Relaxed crystal structures

Sm6MoO12 (R-3), relaxed in r2SCAN+rVV10:
{"group": "R-3", "cell": {"a": 9.959, "c": 9.553}, "sites": [["Sm", "18f", 0.0458, 0.2573, 0.6446], ["Mo", "3a", 0, 0, 0], ["O", "18f", 0.0361, 0.2249, 0.4021], ["O", "18f", 0.0412, 0.1809, 0.8905]]}

Ba6WH6O6 (R-3), relaxed in r2SCAN+rVV10:
{"group": "R-3", "cell": {"a": 10.795, "c": 10.563}, "sites": [["Ba", "18f", 0.0706, 0.2711, 0.6664], ["W", "3a", 0, 0, 0], ["H", "18f", 0.056, 0.2339, 0.4144], ["O", "18f", 0.0368, 0.1658, 0.8982]]}

Ac6WO12 (R-3), relaxed in r2SCAN+rVV10:
{"group": "R-3", "cell": {"a": 10.614, "c": 10.205}, "sites": [["Ac", "18f", 0.0497, 0.2559, 0.6513], ["W", "3a", 0, 0, 0], ["O", "18f", 0.0405, 0.2286, 0.4059], ["O", "18f", 0.0399, 0.1705, 0.8959]]}

Mg7Br12 (R-3), relaxed in r2SCAN+rVV10:
{"group": "R-3", "cell": {"a": 13.641, "c": 9.275}, "sites": [["Mg", "3a", 0, 0, 0], ["Mg", "18f", 0.8765, 0.0499, 0.6572], ["Br", "18f", 0.2254, 0.3059, 0.4963], ["Br", "18f", 0.1224, 0.9474, 0.8279]]}

Y6MoH6O6 (R-3), relaxed in r2SCAN+rVV10:
{"group": "R-3", "cell": {"a": 9.694, "c": 9.248}, "sites": [["Y", "18f", 0.0424, 0.2474, 0.6482], ["Mo", "3a", 0, 0, 0], ["O", "18f", 0.0349, 0.2303, 0.4066], ["H", "18f", 0.0505, 0.1951, 0.9036]]}

La6XeO12 (R-3), relaxed in r2SCAN+rVV10:
{"group": "R-3", "cell": {"a": 10.391, "c": 9.985}, "sites": [["La", "18f", 0.0446, 0.2536, 0.6465], ["Xe", "3a", 0, 0, 0], ["O", "18f", 0.0359, 0.2265, 0.4039], ["O", "18f", 0.0454, 0.1886, 0.891]]}

Be6CdH12 (R-3), relaxed in r2SCAN+rVV10:
{"group": "R-3", "cell": {"a": 10.459, "c": 5.852}, "sites": [["Cd", "3a", 0, 0, 0], ["Be", "18f", 0.2281, 0.9756, 0.5421], ["H", "18f", 0.2214, 0.0821, 0.4009], ["H", "18f", 0.2729, 0.0182, 0.7733]]}

Be6HgH12 (R-3), relaxed in r2SCAN+rVV10:
{"group": "R-3", "cell": {"a": 10.436, "c": 5.765}, "sites": [["Hg", "3a", 0, 0, 0], ["Be", "18f", 0.2265, 0.9746, 0.5444], ["H", "18f", 0.2203, 0.08, 0.3971], ["H", "18f", 0.2717, 0.0207, 0.778]]}

Be6HgH12 (R-3), relaxed in r2SCAN:
{"group": "R-3", "cell": {"a": 10.512, "c": 5.875}, "sites": [["Hg", "3a", 0, 0, 0], ["Be", "18f", 0.2283, 0.9763, 0.5417], ["H", "18f", 0.2215, 0.083, 0.4032], ["H", "18f", 0.2747, 0.019, 0.7713]]}

Mg6HgH12 (R-3), relaxed in r2SCAN:
{"group": "R-3", "cell": {"a": 10.528, "c": 7.12}, "sites": [["Hg", "3a", 0, 0, 0], ["Mg", "18f", 0.1064, 0.3446, 0.1448], ["H", "18f", 0.2519, 0.3151, 0.0231], ["H", "18f", 0.1515, 0.9443, 0.3488]]}

Ca6HgI12 (R-3), relaxed in r2SCAN:
{"group": "R-3", "cell": {"a": 16.091, "c": 11.109}, "sites": [["Hg", "3a", 0, 0, 0], ["Ca", "18f", 0.1012, 0.3546, 0.1649], ["I", "18f", 0.2329, 0.3034, 0.0109], ["I", "18f", 0.1323, 0.9488, 0.3396]]}

BeHf6Cl12 (R-3), relaxed in r2SCAN+rVV10:
{"group": "R-3", "cell": {"a": 12.968, "c": 8.762}, "sites": [["Be", "3a", 0, 0, 0], ["Hf", "18f", 0.8853, 0.0438, 0.1524], ["Cl", "18f", 0.2289, 0.31, -0.0026], ["Cl", "18f", 0.1291, 0.9505, 0.3299]]}
